Relaxed structures: P63/mmc Ti2AlN(0001) on Cmc21 WP2(010)

10 cells of Ti2AlN(0001) on 5 of WP2(010), with [14-50] along [201]; the film is strained by +2.8% and +0.1% in the plane and −0.7% along its normal. The learned potential PET-MAD placed the film on the substrate, for up to three pairs of terminations. DFT then relaxed up to 6 Å on each side of the interface, with the rest of the substrate held and the rest of the film rigid, and the same atoms of each slab alone.

The interface (20 Al, 20 N, 60 P, 40 Ti and 30 W atoms), relaxed in r2SCAN+rVV10:
170
Lattice="-6.3431 4.9722 0 -3.1716 -9.9445 0 0 0 43.2" pbc="T T F"
P -7.925 -6.155 7.251
P -4.754 -6.155 7.251
P -7.925 -1.183 7.251
P -4.754 -1.183 7.251
P -1.582 -1.183 7.251
P -7.925 -4.407 8.619
P -4.753 -4.407 8.619
P -1.582 -4.407 8.619
P -4.753 0.565 8.619
P -1.582 0.565 8.619
W -6.339 -7.444 8.66
W -3.168 -7.444 8.66
W -6.339 -2.472 8.66
W -3.168 -2.472 8.66
W -6.339 2.5 8.66
P -4.753 -6.862 10.395
P -7.925 -1.89 10.395
P -4.753 -1.89 10.395
P -1.582 -1.89 10.395
P -4.753 3.082 10.395
W -9.511 -4.973 10.557
W -6.34 -4.973 10.557
W -3.168 -4.973 10.557
W -6.34 -0.001 10.557
W -3.168 -0.001 10.557
P -4.755 -8.486 11.793
P -7.926 -3.513 11.793
P -4.755 -3.514 11.793
P -1.583 -3.514 11.793
P -4.755 1.459 11.793
P -6.343 -5.964 12.885
P -3.172 -5.964 12.885
P -6.343 -0.991 12.885
P -3.172 -0.991 12.885
P -6.343 3.981 12.885
W -4.757 -7.462 14.083
W -7.929 -2.49 14.083
W -4.757 -2.49 14.083
W -1.586 -2.49 14.083
W -4.757 2.482 14.083
P -3.172 -9.362 14.348
P -6.343 -4.39 14.348
P -3.172 -4.39 14.348
P -6.343 0.583 14.348
P -3.172 0.583 14.348
P -6.343 -6.876 15.898
P -3.172 -6.876 15.898
P -6.343 -1.904 15.898
P -3.172 -1.903 15.898
P -6.343 3.069 15.898
W -7.929 -4.976 16.163
W -4.757 -4.976 16.163
W -7.929 -0.004 16.163
W -4.757 -0.004 16.163
W -1.586 -0.004 16.163
P -3.172 -8.45 17.361
P -6.343 -3.478 17.361
P -3.172 -3.478 17.361
P -6.343 1.495 17.361
P -3.172 1.495 17.361
P -4.792 -6.006 18.421
P -4.727 -1.028 18.45
P -7.958 -5.98 18.45
P -7.928 -0.999 18.45
P -1.593 -1.018 18.495
W -6.334 2.453 19.62
W -3.195 -7.481 19.659
W -6.333 -2.492 19.661
W -3.196 -2.539 19.662
W -3.211 2.481 19.682
P -4.846 -4.368 19.807
P -7.97 -4.371 19.908
P -1.548 -4.322 19.879
P -4.715 0.587 19.87
P -1.619 0.519 20.007
P -4.823 -6.792 21.438
P -7.92 -1.862 21.409
W -3.22 -5.026 21.509
P -4.909 3.235 21.453
P -4.633 -1.879 21.579
W -6.272 -0.084 21.631
W -6.398 -4.931 21.697
W -3.215 -9.822 21.876
W -3.193 0.035 21.851
P -4.881 1.599 22.728
P -4.678 -3.653 22.891
P -7.878 -3.393 22.869
P -1.597 -1.573 22.889
P -4.783 -8.239 22.957
P -1.637 -4.646 23.199
Ti -3.468 -5.001 24.718
Ti -6.354 -4.069 24.741
Ti -4.119 -1.991 24.698
Ti -5.417 3.874 24.652
Ti -2.941 -8.076 24.803
Ti -5.747 -7 24.808
Ti -1.272 -3 24.827
Ti -6.987 -1.082 24.828
Ti -1.892 -0.063 24.793
Ti -4.758 0.849 24.884
N -2.342 -6.388 25.907
N -5.183 -5.366 25.894
N -8.066 -4.404 25.9
N -2.977 -3.366 25.9
N -5.804 -2.413 25.9
N -4.255 2.571 25.918
N -4.588 -8.35 26.004
N -0.724 -1.355 25.968
N -3.579 -0.414 25.969
N -6.468 0.578 25.962
Ti -6.899 -5.699 27.049
Ti -4.669 -3.72 27.041
Ti -3.384 -9.678 27.084
Ti -4.027 -6.674 27.058
Ti -1.825 -4.719 27.08
Ti -7.512 -2.739 27.061
Ti -2.446 -1.728 27.073
Ti -5.296 -0.774 27.085
Ti -3.09 1.263 27.093
Ti -5.929 2.263 27.078
Al -2.888 -8.018 29.297
Al -5.742 -7.024 29.297
Al -3.522 -5.035 29.297
Al -6.377 -4.041 29.297
Al -1.302 -3.046 29.297
Al -4.157 -2.052 29.297
Al -7.011 -1.057 29.297
Al -1.937 -0.063 29.297
Al -4.791 0.932 29.297
Al -5.425 3.915 29.297
Ti -3.409 -9.679 31.492
Ti -4.044 -6.695 31.492
Ti -6.898 -5.701 31.492
Ti -1.824 -4.706 31.492
Ti -4.678 -3.712 31.492
Ti -7.532 -2.717 31.492
Ti -2.458 -1.723 31.492
Ti -5.312 -0.729 31.492
Ti -3.092 1.26 31.492
Ti -5.947 2.255 31.492
N -4.571 -8.354 32.632
N -2.35 -6.365 32.632
N -5.205 -5.37 32.632
N -8.059 -4.376 32.632
N -2.985 -3.381 32.632
N -5.839 -2.387 32.632
N -0.765 -1.392 32.632
N -3.619 -0.398 32.632
N -6.473 0.597 32.632
N -4.253 2.585 32.632
Ti -2.879 -8.021 33.79
Ti -5.733 -7.027 33.79
Ti -3.513 -5.038 33.79
Ti -6.368 -4.043 33.79
Ti -1.293 -3.049 33.79
Ti -4.148 -2.054 33.79
Ti -7.002 -1.06 33.79
Ti -1.928 -0.065 33.79
Ti -4.782 0.929 33.79
Ti -5.416 3.912 33.79
Al -3.401 -9.688 36.008
Al -4.035 -6.705 36.008
Al -6.89 -5.711 36.008
Al -1.815 -4.716 36.008
Al -4.67 -3.722 36.008
Al -7.524 -2.727 36.008
Al -2.449 -1.733 36.008
Al -5.304 -0.738 36.008
Al -3.084 1.25 36.008
Al -5.938 2.245 36.008

The strained slab of P63/mmc Ti2AlN(0001) alone (20 Al, 20 N and 40 Ti atoms), relaxed in r2SCAN+rVV10:
80
Lattice="-6.3431 4.9722 0 -3.1716 -9.9445 0 0 0 25.6" pbc="T T F"
Ti -2.93 -8.021 7.191
Ti -5.784 -7.027 7.191
Ti -3.564 -5.038 7.191
Ti -6.419 -4.043 7.191
Ti -1.344 -3.049 7.191
Ti -4.198 -2.055 7.191
Ti -7.053 -1.061 7.191
Ti -1.978 -0.066 7.191
Ti -4.833 0.929 7.191
Ti -5.467 3.912 7.191
N -4.625 -8.355 8.3
N -2.405 -6.366 8.3
N -5.259 -5.372 8.3
N -8.113 -4.377 8.3
N -3.039 -3.382 8.3
N -5.893 -2.388 8.3
N -0.819 -1.394 8.3
N -3.673 -0.399 8.3
N -6.528 0.595 8.3
N -4.307 2.584 8.3
Ti -3.462 -9.682 9.452
Ti -4.097 -6.699 9.452
Ti -6.951 -5.705 9.452
Ti -1.877 -4.71 9.452
Ti -4.731 -3.716 9.452
Ti -7.585 -2.721 9.452
Ti -2.511 -1.727 9.452
Ti -5.365 -0.732 9.452
Ti -3.145 1.256 9.452
Ti -6 2.251 9.452
Al -2.952 -8.015 11.683
Al -5.807 -7.021 11.683
Al -3.587 -5.032 11.683
Al -6.441 -4.037 11.683
Al -1.367 -3.043 11.683
Al -4.221 -2.048 11.683
Al -7.075 -1.054 11.683
Al -2.001 -0.059 11.683
Al -4.855 0.935 11.683
Al -5.49 3.918 11.683
Ti -3.474 -9.675 13.878
Ti -4.108 -6.692 13.878
Ti -6.963 -5.697 13.878
Ti -1.888 -4.703 13.878
Ti -4.742 -3.709 13.878
Ti -7.597 -2.714 13.878
Ti -2.522 -1.72 13.878
Ti -5.377 -0.725 13.878
Ti -3.157 1.264 13.878
Ti -6.011 2.258 13.878
N -4.635 -8.35 15.018
N -2.415 -6.361 15.018
N -5.269 -5.367 15.018
N -8.124 -4.372 15.018
N -3.049 -3.378 15.018
N -5.904 -2.383 15.018
N -0.829 -1.389 15.018
N -3.683 -0.395 15.018
N -6.538 0.6 15.018
N -4.318 2.589 15.018
Ti -2.943 -8.018 16.176
Ti -5.798 -7.023 16.176
Ti -3.578 -5.034 16.176
Ti -6.432 -4.04 16.176
Ti -1.358 -3.045 16.176
Ti -4.212 -2.051 16.176
Ti -7.067 -1.056 16.176
Ti -1.992 -0.062 16.176
Ti -4.846 0.932 16.176
Ti -5.481 3.916 16.176
Al -3.465 -9.685 18.394
Al -4.1 -6.702 18.394
Al -6.954 -5.707 18.394
Al -1.88 -4.713 18.394
Al -4.734 -3.718 18.394
Al -7.588 -2.724 18.394
Al -2.514 -1.73 18.394
Al -5.368 -0.735 18.394
Al -3.148 1.254 18.394
Al -6.003 2.248 18.394
